Relaxed surfaces of MgTa2O6 (P42/mnm)

Miller indices refer to the conventional cell with roughly a = 4.7 Å, c = 9.2 Å. A slab's termination, or an adsorbate's site, needn't be the most stable one. Unless it was free, the lattice is the bulk crystal's, which may come from another functional.

A (110) slab with OH added as an adsorbate (1 H, 6 Mg, 37 O and 12 Ta atoms, net moment 1 μB), relaxed in r2SCAN with the first 33 atoms held:
56
Lattice="6.6809 0 0 0 9.191 0 0 0 24.2844" pbc="T T F"
O 0 0 6.249
O 0 2.968 6.258
O 0 6.223 6.258
Ta 0 1.564 7.382
O 2.075 1.633 7.391
O 4.606 1.633 7.391
Mg 0 4.596 7.369
O 2.117 4.596 7.396
O 4.564 4.596 7.396
Ta 0 7.627 7.382
O 2.075 7.558 7.391
O 4.606 7.558 7.391
Mg 3.34 0 7.566
Ta 3.34 3.044 7.709
Ta 3.34 6.147 7.709
O 0 0 8.82
O 0 2.933 8.938
O 0 6.258 8.938
O 3.34 0 9.615
O 3.34 3.036 9.561
O 3.34 6.155 9.561
Mg 0 0 10.892
Ta 3.34 1.488 10.892
O 1.416 1.635 10.892
O 5.265 1.635 10.892
Ta 0 3.069 10.892
O 1.284 4.596 10.892
Mg 3.34 4.596 10.892
O 5.397 4.596 10.892
Ta 0 6.122 10.892
O 1.416 7.556 10.892
O 5.265 7.556 10.892
Ta 3.34 7.703 10.892
O 3.316 6.15 12.18
O 3.321 9.152 12.164
O 3.353 2.932 12.262
O 0.027 2.913 12.878
O 0.011 6.249 12.881
O 0.004 9.146 12.887
Ta 3.353 6.059 14.021
O 4.668 1.459 14.179
O 4.601 4.617 14.176
Mg 3.327 9.117 14.193
O 2.016 1.529 14.338
Ta 3.32 2.958 14.298
Mg 6.675 4.541 14.321
O 2.097 4.573 14.327
Ta 6.639 1.6 14.443
O 2.043 7.515 14.383
O 4.615 7.505 14.375
Ta 0.007 7.471 14.501
O 6.66 9.14 15.47
O 6.567 2.966 15.589
O 6.658 6.097 15.616
O 3.682 2.999 16.155
H 4.551 3.083 16.568

A (110) slab with OH added as an adsorbate (1 H, 6 Mg, 37 O and 12 Ta atoms, net moment 1 μB), relaxed in r2SCAN with the first 33 atoms held:
56
Lattice="6.6809 0 0 0 9.191 0 0 0 24.2844" pbc="T T F"
O 0 0 6.249
O 0 2.968 6.258
O 0 6.223 6.258
Ta 0 1.564 7.382
O 2.075 1.633 7.391
O 4.606 1.633 7.391
Mg 0 4.596 7.369
O 2.117 4.596 7.396
O 4.564 4.596 7.396
Ta 0 7.627 7.382
O 2.075 7.558 7.391
O 4.606 7.558 7.391
Mg 3.34 0 7.566
Ta 3.34 3.044 7.709
Ta 3.34 6.147 7.709
O 0 0 8.82
O 0 2.933 8.938
O 0 6.258 8.938
O 3.34 0 9.615
O 3.34 3.036 9.561
O 3.34 6.155 9.561
Mg 0 0 10.892
Ta 3.34 1.488 10.892
O 1.416 1.635 10.892
O 5.265 1.635 10.892
Ta 0 3.069 10.892
O 1.284 4.596 10.892
Mg 3.34 4.596 10.892
O 5.397 4.596 10.892
Ta 0 6.122 10.892
O 1.416 7.556 10.892
O 5.265 7.556 10.892
Ta 3.34 7.703 10.892
O 3.396 6.148 12.171
O 3.353 9.168 12.176
O 3.329 2.965 12.291
O 6.638 2.742 12.833
O 6.656 6.386 12.838
O 0.011 9.127 12.899
Ta 3.422 6.074 14.01
Ta 3.335 3.02 14.242
O 2.065 4.689 14.202
Mg 3.316 9.136 14.214
O 1.989 1.531 14.301
O 4.577 1.563 14.446
Ta 6.662 1.622 14.438
O 4.547 4.565 14.378
O 2.096 7.498 14.401
O 4.662 7.519 14.449
Ta 0.047 7.396 14.509
O 0.004 9.109 15.401
O 6.641 2.805 15.794
Mg 0.932 4.419 15.797
O 0.144 6.166 15.831
O 2.73 3.389 16.203
H 2.721 2.651 16.818

A (110) slab with OH added as an adsorbate (1 H, 6 Mg, 37 O and 12 Ta atoms, net moment 1 μB), relaxed in r2SCAN with the first 33 atoms held:
56
Lattice="6.6809 0 0 0 9.191 0 0 0 24.2844" pbc="T T F"
O 0 0 6.249
O 0 2.968 6.258
O 0 6.223 6.258
Ta 0 1.564 7.382
O 2.075 1.633 7.391
O 4.606 1.633 7.391
Mg 0 4.596 7.369
O 2.117 4.596 7.396
O 4.564 4.596 7.396
Ta 0 7.627 7.382
O 2.075 7.558 7.391
O 4.606 7.558 7.391
Mg 3.34 0 7.566
Ta 3.34 3.044 7.709
Ta 3.34 6.147 7.709
O 0 0 8.82
O 0 2.933 8.938
O 0 6.258 8.938
O 3.34 0 9.615
O 3.34 3.036 9.561
O 3.34 6.155 9.561
Mg 0 0 10.892
Ta 3.34 1.488 10.892
O 1.416 1.635 10.892
O 5.265 1.635 10.892
Ta 0 3.069 10.892
O 1.284 4.596 10.892
Mg 3.34 4.596 10.892
O 5.397 4.596 10.892
Ta 0 6.122 10.892
O 1.416 7.556 10.892
O 5.265 7.556 10.892
Ta 3.34 7.703 10.892
O 3.321 0.031 12.169
O 3.332 3.04 12.193
O 3.353 6.239 12.251
O 0.021 0.012 12.931
O 6.663 2.952 12.871
O 0.016 6.283 12.878
Ta 3.291 3.121 14.035
Mg 3.3 0.08 14.196
O 2.056 4.617 14.24
O 4.627 7.717 14.242
Ta 6.615 7.813 14.232
O 4.565 4.585 14.292
Mg 6.664 4.68 14.299
Ta 3.308 6.229 14.268
O 2.03 1.686 14.408
O 4.588 1.694 14.393
O 2.003 7.628 14.43
Ta 6.639 1.716 14.463
O 6.633 0.065 15.495
O 6.661 3.104 15.567
O 6.577 6.268 15.553
O 3.712 5.931 16.146
H 5.898 6.195 16.235

A (110) slab (6 Mg, 36 O and 12 Ta atoms), relaxed in HSE06+D4 with the first 33 atoms held:
54
Lattice="6.6809 0 0 0 9.191 0 0 0 24.2844" pbc="T T F"
O 0 0 6.249
O 0 2.968 6.258
O 0 6.223 6.258
Ta 0 1.564 7.382
O 2.075 1.633 7.391
O 4.606 1.633 7.391
Mg 0 4.596 7.369
O 2.117 4.596 7.396
O 4.564 4.596 7.396
Ta 0 7.627 7.382
O 2.075 7.558 7.391
O 4.606 7.558 7.391
Mg 3.34 0 7.566
Ta 3.34 3.044 7.709
Ta 3.34 6.147 7.709
O 0 0 8.82
O 0 2.933 8.938
O 0 6.258 8.938
O 3.34 0 9.615
O 3.34 3.036 9.561
O 3.34 6.155 9.561
Mg 0 0 10.892
Ta 3.34 1.488 10.892
O 1.416 1.635 10.892
O 5.265 1.635 10.892
Ta 0 3.069 10.892
O 1.284 4.596 10.892
Mg 3.34 4.596 10.892
O 5.397 4.596 10.892
Ta 0 6.122 10.892
O 1.416 7.556 10.892
O 5.265 7.556 10.892
Ta 3.34 7.703 10.892
O 3.34 0 12.157
O 3.34 3.028 12.225
O 3.34 6.163 12.225
O 0 2.925 12.836
O 0 6.266 12.836
O 0 0 12.959
Ta 3.34 3.041 14.073
Ta 3.34 6.15 14.073
Mg 3.34 0 14.197
Ta 0 1.562 14.382
O 2.076 1.635 14.377
O 4.605 1.635 14.377
Mg 0 4.596 14.409
O 2.125 4.596 14.375
O 4.556 4.596 14.375
Ta 0 7.629 14.382
O 2.076 7.556 14.377
O 4.605 7.556 14.377
O 0 0 15.509
O 0 2.963 15.502
O 0 6.228 15.502

A (110) slab with OH added as an adsorbate (1 H, 6 Mg, 37 O and 12 Ta atoms, net moment 1 μB), relaxed in HSE06+D4 with the first 33 atoms held:
56
Lattice="6.6809 0 0 0 9.191 0 0 0 24.2844" pbc="T T F"
O 0 0 6.249
O 0 2.968 6.258
O 0 6.223 6.258
Ta 0 1.564 7.382
O 2.075 1.633 7.391
O 4.606 1.633 7.391
Mg 0 4.596 7.369
O 2.117 4.596 7.396
O 4.564 4.596 7.396
Ta 0 7.627 7.382
O 2.075 7.558 7.391
O 4.606 7.558 7.391
Mg 3.34 0 7.566
Ta 3.34 3.044 7.709
Ta 3.34 6.147 7.709
O 0 0 8.82
O 0 2.933 8.938
O 0 6.258 8.938
O 3.34 0 9.615
O 3.34 3.036 9.561
O 3.34 6.155 9.561
Mg 0 0 10.892
Ta 3.34 1.488 10.892
O 1.416 1.635 10.892
O 5.265 1.635 10.892
Ta 0 3.069 10.892
O 1.284 4.596 10.892
Mg 3.34 4.596 10.892
O 5.397 4.596 10.892
Ta 0 6.122 10.892
O 1.416 7.556 10.892
O 5.265 7.556 10.892
Ta 3.34 7.703 10.892
O 3.352 2.931 12.25
O 3.319 6.153 12.17
O 3.323 9.152 12.154
O 0.02 2.91 12.869
O 0.007 6.252 12.874
O 0.007 9.141 12.872
Ta 3.352 6.057 14.006
O 4.66 1.472 14.17
O 4.589 4.613 14.161
Mg 3.325 9.12 14.175
O 2.005 1.535 14.308
Ta 3.311 2.956 14.279
Mg 6.671 4.543 14.296
O 2.098 4.576 14.289
Ta 6.629 1.612 14.433
O 2.042 7.507 14.364
O 4.615 7.501 14.353
Ta 0.006 7.463 14.491
O 6.658 9.141 15.435
O 6.573 2.971 15.569
O 6.658 6.095 15.6
O 3.641 3.011 16.136
H 4.488 3.101 16.584
